Relaxed structures: ZnIn2SnSb4

Films of ZnIn2SnSb4 with (100) faces were cut to different thicknesses. Each has the bulk's composition, and bare surfaces. Indices refer to the conventional cell of the ordered crystal (I-42m). On the tetragonal axes of the simpler crystal in which Zn and Sn aren't told apart, (100) is of the type {110}. The in-plane lattice was held at the bulk's, and all atoms relaxed.

The (100) surface of ZnIn2SnSb4 (I-42m), 6.4 Å film, relaxed in r2SCAN (VASP):
16
Lattice="6.4318 0 0 0 12.9166 0 0 0 19.224" pbc="T T F"
Sb 1.135 5.58 6.23
Sb 5.296 7.336 6.23
Zn 3.216 6.458 7.747
Sn 3.216 0 7.839
In 0.485 3.852 8.281
In 5.947 9.065 8.281
Sb 1.423 1.509 9.579
Sb 4.639 4.949 9.645
Sb 1.792 7.967 9.645
Sb 5.008 11.408 9.579
In 3.701 2.607 10.943
In 2.731 10.31 10.943
Sn 0 6.458 11.385
Zn 0 0 11.477
Sb 4.351 0.878 12.994
Sb 2.081 12.039 12.994

The (100) surface of ZnIn2SnSb4 (I-42m), 6.4 Å film, relaxed in PBEsol (VASP):
16
Lattice="6.3947 0 0 0 12.8541 0 0 0 19.224" pbc="T T F"
Sb 1.119 5.549 6.252
Sb 5.276 7.306 6.252
Zn 3.197 6.427 7.72
Sn 3.197 0 7.916
In 0.492 3.858 8.341
In 5.902 8.996 8.341
Sb 1.358 1.487 9.62
Sb 4.556 4.94 9.604
Sb 1.839 7.914 9.604
Sb 5.036 11.367 9.62
In 3.69 2.569 10.883
In 2.705 10.285 10.883
Sn 0 6.427 11.308
Zn 0 0 11.504
Sb 4.316 0.878 12.972
Sb 2.079 11.976 12.972

The (100) surface of ZnIn2SnSb4 (I-42m), 9.6 Å film, relaxed in r2SCAN (VASP):
24
Lattice="6.4318 0 0 0 12.9166 0 0 0 22.4213" pbc="T T F"
Sb 1.176 5.595 6.285
Sb 5.256 7.322 6.285
Sn 3.216 0 7.697
Zn 3.216 6.458 7.91
In 0.472 3.774 8.243
In 5.96 9.143 8.243
Sb 1.561 1.451 9.534
Sb 4.871 11.466 9.534
Sb 4.652 4.854 9.583
Sb 1.78 8.063 9.583
Zn 0 0 11.211
In 3.216 3.052 11.211
Sn 0 6.458 11.211
In 3.216 9.865 11.211
Sb 1.78 4.854 12.838
Sb 4.652 8.063 12.838
Sb 4.871 1.451 12.887
Sb 1.561 11.466 12.887
In 5.96 3.774 14.178
In 0.472 9.143 14.178
Zn 3.216 6.458 14.512
Sn 3.216 0 14.724
Sb 5.256 5.595 16.137
Sb 1.176 7.322 16.137

The (100) surface of ZnIn2SnSb4 (I-42m), 9.6 Å film, relaxed in PBEsol (VASP):
24
Lattice="6.3947 0 0 0 12.8541 0 0 0 22.4213" pbc="T T F"
Sb 1.18 5.592 6.342
Sb 5.215 7.262 6.342
Sn 3.197 0 7.7
Zn 3.197 6.427 7.966
In 0.483 3.767 8.292
In 5.912 9.087 8.292
Sb 1.546 1.425 9.541
Sb 4.849 11.429 9.541
Sb 4.611 4.827 9.602
Sb 1.784 8.027 9.602
Zn 0 0 11.211
In 3.197 3.007 11.211
Sn 0 6.427 11.211
In 3.197 9.847 11.211
Sb 1.784 4.827 12.819
Sb 4.611 8.027 12.819
Sb 4.849 1.425 12.88
Sb 1.546 11.429 12.88
In 5.912 3.767 14.129
In 0.483 9.087 14.129
Zn 3.197 6.427 14.455
Sn 3.197 0 14.721
Sb 5.215 5.592 16.079
Sb 1.18 7.262 16.079

The (100) surface of ZnIn2SnSb4 (I-42m), 12.8 Å film, relaxed in r2SCAN (VASP):
32
Lattice="6.4318 0 0 0 12.9166 0 0 0 25.6187" pbc="T T F"
Sb 1.152 5.56 6.255
Sb 5.28 7.357 6.255
Sn 3.216 0 7.795
Zn 3.216 6.458 7.823
In 0.452 3.747 8.215
In 5.979 9.17 8.215
Sb 4.611 4.85 9.509
Sb 1.821 8.067 9.509
Sb 1.555 1.506 9.594
Sb 4.876 11.41 9.594
Sn 0 6.458 11.076
Zn 0 0 11.228
In 3.19 3.167 11.267
In 3.241 9.75 11.267
Sb 4.866 1.506 12.772
Sb 1.65 4.952 12.846
Sb 4.782 7.965 12.846
Sb 1.566 11.41 12.772
In 6.406 3.292 14.352
Zn 3.216 6.458 14.39
In 0.026 9.625 14.352
Sn 3.216 0 14.543
Sb 4.771 4.952 16.024
Sb 1.661 7.965 16.024
Sb 1.395 1.609 16.11
Sb 5.036 11.308 16.11
In 3.668 2.712 17.403
In 2.763 10.205 17.403
Zn 0 0 17.796
Sn 0 6.458 17.823
Sb 4.368 0.898 19.363
Sb 2.064 12.018 19.363

The (100) surface of ZnIn2SnSb4 (I-42m), 12.8 Å film, relaxed in PBEsol (VASP):
32
Lattice="6.3947 0 0 0 12.8541 0 0 0 25.6187" pbc="T T F"
Sb 1.145 5.54 6.325
Sb 5.25 7.314 6.325
Sn 3.197 0 7.824
Zn 3.197 6.427 7.861
In 0.451 3.714 8.269
In 5.944 9.141 8.269
Sb 4.557 4.816 9.513
Sb 1.838 8.038 9.513
Sb 1.546 1.481 9.632
Sb 4.848 11.373 9.632
Sn 0 6.427 11.042
Zn 0 0 11.254
In 3.165 3.146 11.29
In 3.23 9.708 11.29
Sb 4.831 1.486 12.782
Sb 1.634 4.941 12.837
Sb 4.761 7.914 12.837
Sb 1.563 11.368 12.782
In 6.362 3.281 14.329
In 0.033 9.573 14.329
Zn 3.197 6.427 14.364
Sn 3.197 0 14.577
Sb 4.744 4.946 15.986
Sb 1.651 7.908 15.986
Sb 1.36 1.611 16.106
Sb 5.035 11.243 16.106
In 3.648 2.714 17.35
In 2.746 10.141 17.35
Zn 0 0 17.758
Sn 0 6.427 17.795
Sb 4.342 0.887 19.294
Sb 2.053 11.967 19.294

The (100) surface of ZnIn2SnSb4 (I-42m), 16.0 Å film, relaxed in r2SCAN (VASP):
40
Lattice="6.4318 0 0 0 12.9166 0 0 0 28.816" pbc="T T F"
Sb 1.156 5.565 6.228
Sb 5.276 7.351 6.228
Sn 3.216 0 7.738
Zn 3.216 6.458 7.812
In 0.459 3.771 8.203
In 5.973 9.146 8.203
Sb 4.633 4.883 9.523
Sb 1.799 8.033 9.523
Sb 1.58 1.516 9.551
Sb 4.851 11.4 9.551
Zn 0 0 11.139
In 3.206 3.177 11.24
Sn 0 6.458 11.151
In 3.226 9.74 11.24
Sb 4.914 1.513 12.718
Sb 1.518 11.403 12.718
Sb 1.672 4.898 12.876
Sb 4.76 8.019 12.876
Sn 3.216 0 14.408
In 0 3.221 14.408
Zn 3.216 6.458 14.408
In 0 9.696 14.408
Sb 4.76 4.898 15.94
Sb 1.672 8.019 15.94
Sb 1.518 1.513 16.098
Sb 4.914 11.403 16.098
In 3.226 3.177 17.576
In 3.206 9.74 17.576
Zn 0 0 17.677
Sn 0 6.458 17.665
Sb 4.851 1.516 19.265
Sb 1.799 4.883 19.293
Sb 4.633 8.033 19.293
Sb 1.58 11.4 19.265
In 5.973 3.771 20.613
In 0.459 9.146 20.613
Zn 3.216 6.458 21.004
Sn 3.216 0 21.078
Sb 5.276 5.565 22.588
Sb 1.156 7.351 22.588

The (100) surface of ZnIn2SnSb4 (I-42m), 16.0 Å film, relaxed in PBEsol (VASP):
40
Lattice="6.3947 0 0 0 12.8541 0 0 0 28.816" pbc="T T F"
Sb 1.15 5.547 6.299
Sb 5.245 7.307 6.299
Sn 3.197 0 7.773
Zn 3.197 6.427 7.858
In 0.461 3.745 8.264
In 5.934 9.109 8.264
Sb 4.588 4.86 9.542
Sb 1.807 7.994 9.542
Sb 1.575 1.495 9.595
Sb 4.819 11.359 9.595
Zn 0 0 11.165
Sn 0 6.427 11.153
In 3.184 3.162 11.267
In 3.211 9.692 11.267
Sb 4.893 1.506 12.726
Sb 1.501 11.348 12.726
Sb 1.665 4.881 12.889
Sb 4.73 7.973 12.889
Sn 3.197 0 14.408
In 0 3.21 14.408
Zn 3.197 6.427 14.408
In 0 9.644 14.408
Sb 4.73 4.881 15.927
Sb 1.665 7.973 15.927
Sb 1.501 1.506 16.09
Sb 4.893 11.348 16.09
In 3.211 3.162 17.549
In 3.184 9.692 17.549
Zn 0 0 17.651
Sn 0 6.427 17.663
Sb 4.819 1.495 19.221
Sb 1.575 11.359 19.221
Sb 1.807 4.86 19.274
Sb 4.588 7.994 19.274
In 5.934 3.745 20.552
In 0.461 9.109 20.552
Sn 3.197 0 21.043
Zn 3.197 6.427 20.958
Sb 5.245 5.547 22.517
Sb 1.15 7.307 22.517
